Relaxed surfaces of Ba5Sn2O9 (C2/m)

Miller indices refer to the conventional cell with roughly a = 22.1 Å, b = 4.1 Å, c = 14.0 Å, beta = 121.7°. A slab's termination, or an adsorbate's site, needn't be the most stable one. Unless it was free, the lattice is the bulk crystal's, which may come from another functional.

A (001) slab (20 Ba, 36 O and 8 Sn atoms), relaxed in r2SCAN:
64
Lattice="8.2505 0 0 -2.0626 10.9386 0 0 0 27.9213" pbc="T T F"
Ba 5.718 6.666 7.691
O -0.844 5.337 8.428
O 4.23 4.981 8.487
Ba 2.304 3.246 9.217
Ba 6.223 3.231 9.183
O 0.059 1.3 9.483
O 4.069 1.325 9.533
Ba 0.017 10.287 10.02
Ba 4.099 10.264 10.046
O 6.1 8.139 10.115
O 2.083 8.224 10.252
Ba 0.027 6.321 10.59
Ba 4.045 6.267 10.781
O 0.057 3.752 11.237
O 4.085 3.728 11.323
Sn 0.026 1.707 11.489
O 2.076 1.635 11.585
Sn 4.135 1.694 11.573
O 6.201 1.663 11.557
O 6.181 10.565 11.834
O 2.074 10.592 11.915
Sn 6.174 8.52 12.213
O -0.02 8.616 12.24
Sn 2.054 8.537 12.272
O 4.124 8.622 12.301
O 6.18 6.496 12.604
O 2.073 6.506 12.7
Ba 6.209 3.905 13.236
Ba 2.055 3.901 13.287
O 0.016 1.989 13.594
O 4.133 1.999 13.644
Ba 2.063 0 13.961
Ba 6.188 0 13.961
O 2.047 8.95 14.327
O 6.181 8.94 14.278
Ba 0.008 7.038 14.634
Ba 4.104 7.033 14.685
O -0.011 4.432 15.221
O 4.133 4.442 15.317
O 6.189 2.316 15.62
Sn 0.009 2.401 15.649
O 2.082 2.323 15.681
Sn 4.14 2.419 15.708
O -0.011 0.347 16.006
O 4.132 0.374 16.087
Sn 6.178 9.244 16.348
O -0.014 9.304 16.336
Sn 2.036 9.231 16.433
O 4.112 9.276 16.365
O 6.229 7.211 16.598
O 2.005 7.186 16.684
Ba 6.268 4.672 17.141
Ba 2.036 4.617 17.331
O -0.02 2.715 17.669
O 4.213 2.799 17.806
Ba 2.046 0.652 17.901
Ba 6.214 0.675 17.876
O 2.004 9.638 18.438
O 6.244 9.613 18.388
Ba -0.242 7.693 18.704
Ba 4.09 7.707 18.738
O 6.084 5.958 19.434
O 2.906 5.602 19.493
Ba 4.595 4.272 20.231

A (001) slab (10 Ba, 18 O and 4 Sn atoms), relaxed in r2SCAN with the first 13 atoms held:
32
Lattice="4.1253 0 0 -2.0626 10.9386 0 0 0 27.2029" pbc="T T F"
O 0 3.673 11.603
Sn 0 1.639 11.865
O 2.063 1.636 11.89
O 2.063 10.551 12.304
Sn 2.063 8.525 12.808
O 0 8.582 12.839
O 2.063 6.491 13.239
Ba 2.063 3.857 13.635
O 0 1.961 13.979
Ba 2.063 0 14.413
O 2.063 8.978 14.846
Ba 0 7.081 15.191
O 0 4.448 15.587
Ba 2.063 7.539 8.075
O 0 8.73 8.193
O 2.063 5.412 9.365
Ba 2.063 3.009 9.533
O 0 1.285 9.87
Ba 0 10.122 10.309
O 2.063 8.192 10.791
Ba 0 6.226 10.948
Sn 0 2.428 15.978
O 2.063 2.358 16.084
O 0 0.418 16.569
Sn 2.063 9.325 16.879
O 0 9.362 16.956
O 2.063 7.288 17.438
Ba 2.063 4.603 17.543
O 0 2.881 18.031
Ba 2.063 0.899 18.334
O 2.063 9.723 18.954
Ba 0 8.128 19.22

A (100) slab (20 Ba, 36 O and 8 Sn atoms), relaxed in r2SCAN:
64
Lattice="4.1253 0 0 0 14.0447 0 0 0 35.8493" pbc="T T F"
Ba 0 6.111 8.251
O 2.063 7.865 8.56
Ba 0 9.839 9.425
O 2.063 5.279 9.733
O 2.063 11.712 9.892
O 0 7.247 10.514
Sn 2.063 7.185 10.557
Ba 0 13.573 10.667
O 2.063 9.136 11.231
O 0 1.779 11.78
Ba 0 4.44 11.832
O 0 11.054 11.877
Sn 2.063 11.112 11.882
O 2.063 6.463 12.453
O 2.063 13.058 12.461
Ba 0 8.497 13.223
Ba 2.063 1.399 13.313
O 2.063 3.919 13.804
O 2.063 10.494 13.877
O 0 5.915 14.409
Sn 2.063 5.861 14.444
Ba 0 12.327 14.551
O 2.063 7.86 15.066
O 0 0.777 15.39
Ba 0 3.409 15.71
O 0 9.819 15.822
Sn 2.063 9.848 15.878
O 2.063 5.198 16.421
O 2.063 11.821 16.558
Ba 0 7.211 16.906
Ba 2.063 0.414 17.331
O 2.063 9.001 17.738
O 0 2.513 18.111
Ba 0 11.099 18.518
Ba 2.063 4.302 18.943
O 0 13.737 19.291
O 0 6.316 19.428
Sn 0 1.665 19.971
O 2.063 1.695 20.027
Ba 2.063 8.105 20.139
O 2.063 10.737 20.46
O 0 3.654 20.783
Ba 2.063 13.232 21.298
O 2.063 5.598 21.44
Sn 0 5.652 21.405
O 0 1.019 21.972
O 0 7.595 22.045
Ba 0 10.115 22.536
Ba 2.063 3.017 22.626
O 0 5.051 23.396
O 0 12.5 23.388
Sn 0 0.401 23.968
O 2.063 0.46 23.972
Ba 2.063 7.073 24.017
O 2.063 9.735 24.069
O 0 2.378 24.618
Ba 2.063 11.986 25.182
Sn 0 4.329 25.293
O 2.063 4.267 25.335
O 0 13.846 25.958
O 0 6.235 26.116
Ba 2.063 1.675 26.424
O 0 3.649 27.289
Ba 2.063 5.403 27.598

A (40-1) slab (40 Ba, 72 O and 16 Sn atoms), relaxed in r2SCAN with the first 50 atoms held:
128
Lattice="8.2505 0 0 2.0626 24.4594 0 0 0 26.6416" pbc="T T F"
O 2.063 11.334 11.32
O 6.188 11.334 11.32
O 2.063 7.095 11.449
O 6.188 7.095 11.449
Sn 2.063 9.196 11.357
O 4.125 9.22 11.365
Sn 6.188 9.196 11.357
O 8.251 9.22 11.365
Ba 2.063 0.259 11.827
Ba 6.188 0.259 11.827
Ba 2.063 4.41 11.805
Ba 6.188 4.41 11.805
O 4.125 2.297 11.914
O 8.251 2.297 11.914
Ba 4.125 20.759 12.161
Ba 8.251 20.759 12.161
O 2.063 22.705 12.153
O 6.188 22.705 12.153
O 4.125 18.176 12.56
O 8.251 18.176 12.56
Ba 4.125 15.569 13.063
Ba 8.251 15.569 13.063
O 2.063 13.644 13.217
O 6.188 13.644 13.217
Ba 4.125 11.503 13.321
Ba 8.251 11.503 13.321
O 2.063 9.362 13.424
O 6.188 9.362 13.424
Ba 4.125 7.437 13.578
Ba 8.251 7.437 13.578
O 4.125 4.83 14.081
O 8.251 4.83 14.081
O 2.063 0.301 14.489
O 6.188 0.301 14.489
Ba 4.125 2.247 14.481
Ba 8.251 2.247 14.481
O 4.125 20.709 14.728
O 8.251 20.709 14.728
Ba 2.063 18.596 14.837
Ba 6.188 18.596 14.837
Ba 2.063 22.747 14.815
Ba 6.188 22.747 14.815
O 2.063 15.911 15.193
O 6.188 15.911 15.193
O 2.063 11.672 15.322
O 6.188 11.672 15.322
Sn 2.063 13.81 15.284
O 4.125 13.786 15.277
Sn 6.188 13.81 15.284
O 8.251 13.786 15.277
O 2.283 22.227 8.041
O 5.967 22.227 8.039
Ba 4.124 24.217 7.98
Ba 8.251 20.484 8.309
Ba 4.125 20.329 8.368
O 2.054 13.166 9.043
O 6.196 13.166 9.043
Ba 4.125 15.199 8.995
Ba 8.25 15.233 9.007
O 4.125 17.701 9.011
O 8.25 17.815 8.964
O 2.065 9.065 9.317
O 6.186 9.07 9.316
Ba 4.126 11.208 9.349
Ba 8.25 11.215 9.345
O 2.063 2.242 9.514
Ba 4.123 7.105 9.604
Ba 8.253 7.106 9.604
O 0.104 0.3 9.798
O 4.021 0.299 9.798
O 6.188 2.349 9.818
Sn 4.13 2.388 9.923
Sn 8.246 2.388 9.922
O 4.095 4.433 9.951
O 8.281 4.433 9.951
Sn 2.041 22.591 10.026
Sn 6.209 22.591 10.023
O 8.25 22.57 10.075
O 4.126 22.655 10.136
O 2.049 20.518 10.271
O 6.202 20.519 10.27
Ba 2.051 17.968 10.626
Ba 6.2 17.969 10.627
O 2.047 15.417 10.891
O 6.204 15.417 10.891
Sn 2.06 13.399 11.095
Sn 6.19 13.399 11.095
O 8.25 13.347 11.156
O 4.125 13.358 11.151
Sn 2.065 9.607 15.547
Sn 6.185 9.607 15.546
O 8.251 9.648 15.491
O 4.125 9.659 15.486
O 2.079 7.589 15.75
O 6.172 7.589 15.75
Ba 2.074 5.038 16.015
Ba 6.176 5.037 16.014
O 2.076 2.488 16.371
O 6.174 2.487 16.372
O 8.25 0.351 16.506
Sn 2.084 0.415 16.616
O 4.126 0.436 16.566
Sn 6.166 0.415 16.618
O 4.095 18.573 16.69
O 8.281 18.573 16.691
Sn 4.13 20.618 16.719
Sn 8.246 20.618 16.719
O 6.188 20.657 16.824
O 4.021 22.706 16.844
O 8.355 22.707 16.843
Ba 4.123 15.9 17.037
Ba 8.253 15.902 17.037
O 2.063 20.764 17.128
Ba 4.126 11.791 17.297
Ba 8.25 11.798 17.293
O 2.06 13.941 17.325
O 6.19 13.936 17.325
O 8.25 5.305 17.63
Ba 4.125 7.773 17.634
Ba 8.251 7.807 17.647
O 2.071 9.84 17.599
O 6.179 9.84 17.599
O 4.126 5.191 17.678
Ba 4.125 2.522 18.333
Ba 8.251 2.677 18.273
O 1.842 0.779 18.601
O 6.409 0.779 18.603
Ba 2.063 23.248 18.661
